Relaxed structures from a DFT study of perovskite SrTiO3 with 4 Ba for Sr in 8 formula units; one quasi-random cell, (001) film at +2% biaxial strain

They can include metastable forms, forms that only their symmetry keeps from distorting, and reference structures, such as a clean host or a free molecule. Many lattices were held, and may come from another functional. Learned potentials proposed many of the starting structures, and made any amorphous part.

A crystal, started in the perovskite structure (BaSrTi2O6), loosely relaxed in PBEsol while clamped as a (001) film:
{"group": "Pm", "cell": {"a": 8.04, "b": 7.751, "c": 8.04, "beta": 90.0}, "sites": [["Ba", "1a", 0.4942, 0, 0.5029], ["Ba", "1a", 0.4945, 0, 0.0028], ["Ba", "1b", 0.4936, 0.5, 0.5031], ["Ba", "1b", 0.995, 0.5, 0.4988], ["O", "1a", 0.2537, 0, 0.7624], ["O", "1a", 0.2556, 0, 0.2539], ["O", "1a", 0.7584, 0, 0.2403], ["O", "1a", 0.7595, 0, 0.7464], ["O", "1b", 0.2522, 0.5, 0.2557], ["O", "1b", 0.2527, 0.5, 0.7604], ["O", "1b", 0.7611, 0.5, 0.7472], ["O", "1b", 0.7625, 0.5, 0.2401], ["O", "2c", 0.0056, 0.2465, 0.7553], ["O", "2c", 0.0063, 0.2449, 0.2466], ["O", "2c", 0.2472, 0.2462, 0.5099], ["O", "2c", 0.2495, 0.2549, 0.0073], ["O", "2c", 0.5088, 0.2554, 0.2459], ["O", "2c", 0.5091, 0.254, 0.7557], ["O", "2c", 0.7558, 0.2461, 0.4916], ["O", "2c", 0.7588, 0.2516, 0.9944], ["Sr", "1a", 0.9883, 0, 0.4979], ["Sr", "1a", 0.9887, 0, 0.9985], ["Sr", "1b", 0.4856, 0.5, 0.0029], ["Sr", "1b", 0.9897, 0.5, 0.9984], ["Ti", "2c", 0.2342, 0.2491, 0.7445], ["Ti", "2c", 0.2347, 0.2496, 0.239], ["Ti", "2c", 0.74, 0.2505, 0.257], ["Ti", "2c", 0.7404, 0.2508, 0.7631]]}

A crystal, started in the perovskite structure (4 Ba, 24 O, 4 Sr and 8 Ti atoms), loosely relaxed in PBEsol while clamped as a (001) film:
40
Lattice="8.0396 0 0 0 8.0396 0 -0.0001 0 7.755" pbc="T T T"
O 2.005 0.033 1.889
O 6.105 0.058 1.912
Ti 1.892 1.898 1.922
Ti 5.958 1.907 1.921
O 4.095 1.989 1.893
Ti 1.89 5.962 1.943
Ti 5.955 5.974 1.926
O 4.094 6.089 1.887
O 0.053 2.008 1.964
O 1.989 4.076 1.956
O 6.081 4.1 1.958
O 0.053 6.096 1.956
O 2.054 1.983 3.862
O 6.104 2.045 3.865
Ba 3.975 3.993 3.868
Sr 7.953 3.983 3.866
O 2.051 6.07 3.869
O 6.104 6.117 3.865
Ba 3.978 8.019 3.867
Sr 7.956 8.014 3.866
O 6.108 0.05 5.818
Ti 5.956 1.902 5.814
O 0.052 1.99 5.765
O 4.098 1.974 5.839
Ti 1.888 2.055 5.791
O 1.991 3.984 5.776
O 6.082 4.094 5.773
Ti 5.954 5.97 5.808
O 0.054 6.077 5.775
Ti 1.89 6.118 5.808
O 4.094 6.074 5.843
O 2.008 8.023 5.841
O 2.032 1.999 7.743
O 6.128 2.04 7.742
Ba 3.97 3.995 7.742
Ba 8.007 4.012 7.743
O 2.035 6.056 7.742
O 6.127 6.114 7.742
Sr 3.906 7.996 7.742
Sr 7.963 8.01 7.744

A crystal, started in the perovskite structure (BaSrTi2O6), relaxed in PBEsol while clamped as a (001) film:
{"group": "Ama2", "cell": {"a": 7.753, "b": 11.37, "c": 11.37}, "sites": [["Ba", "4b", 0.25, 0.0003, 0.4901], ["Ba", "4b", 0.25, 0.2498, 0.2408], ["O", "4b", 0.25, 0.0015, 0.2488], ["O", "4b", 0.25, 0.2458, 0.0027], ["O", "4b", 0.25, 0.2528, 0.5011], ["O", "4b", 0.25, 0.4993, 0.2551], ["O", "8c", 0.0023, 0.1236, 0.8776], ["O", "8c", 0.0043, 0.3689, 0.8733], ["O", "8c", 0.0044, 0.1238, 0.6279], ["O", "8c", 0.0054, 0.3784, 0.6232], ["Sr", "4b", 0.25, 0.2512, 0.7343], ["Sr", "4b", 0.25, 0.4996, 0.4859], ["Ti", "4a", 0, 0, 0.231], ["Ti", "4a", 0, 0, 0.7363], ["Ti", "8c", 0.0011, 0.2469, 0.9835]]}

A crystal, started in the perovskite structure (BaSrTi2O6), relaxed in r2SCAN+rVV10 while clamped as a (001) film:
{"group": "Ama2", "cell": {"a": 7.773, "b": 11.396, "c": 11.396}, "sites": [["Ba", "4b", 0.25, 0.0002, 0.4905], ["Ba", "4b", 0.25, 0.2499, 0.2412], ["O", "4b", 0.25, 0.0009, 0.2478], ["O", "4b", 0.25, 0.2455, 0.0016], ["O", "4b", 0.25, 0.2532, 0.5009], ["O", "4b", 0.25, 0.4997, 0.2548], ["O", "8c", 0.0024, 0.1237, 0.8777], ["O", "8c", 0.0043, 0.3684, 0.8731], ["O", "8c", 0.0044, 0.1235, 0.6281], ["O", "8c", 0.005, 0.3788, 0.6229], ["Sr", "4b", 0.25, 0.2508, 0.7357], ["Sr", "4b", 0.25, 0.4996, 0.487], ["Ti", "4a", 0, 0, 0.2307], ["Ti", "4a", 0, 0, 0.7365], ["Ti", "8c", 0.001, 0.2466, 0.9834]]}

A crystal, started in the perovskite structure (BaSrTi2O6), relaxed in LDA while clamped as a (001) film:
{"group": "Ama2", "cell": {"a": 7.691, "b": 11.255, "c": 11.255}, "sites": [["Ba", "4b", 0.25, 0.0002, 0.4907], ["Ba", "4b", 0.25, 0.2498, 0.2414], ["O", "4b", 0.25, 0.0013, 0.2481], ["O", "4b", 0.25, 0.2456, 0.002], ["O", "4b", 0.25, 0.2527, 0.5007], ["O", "4b", 0.25, 0.4997, 0.2546], ["O", "8c", 0.0022, 0.1232, 0.8768], ["O", "8c", 0.0043, 0.1245, 0.627], ["O", "8c", 0.0044, 0.3697, 0.8723], ["O", "8c", 0.0054, 0.3779, 0.6223], ["Sr", "4b", 0.25, 0.2511, 0.7355], ["Sr", "4b", 0.25, 0.4997, 0.487], ["Ti", "4a", 0, 0, 0.2325], ["Ti", "4a", 0, 0, 0.7377], ["Ti", "8c", 0.001, 0.247, 0.9849]]}
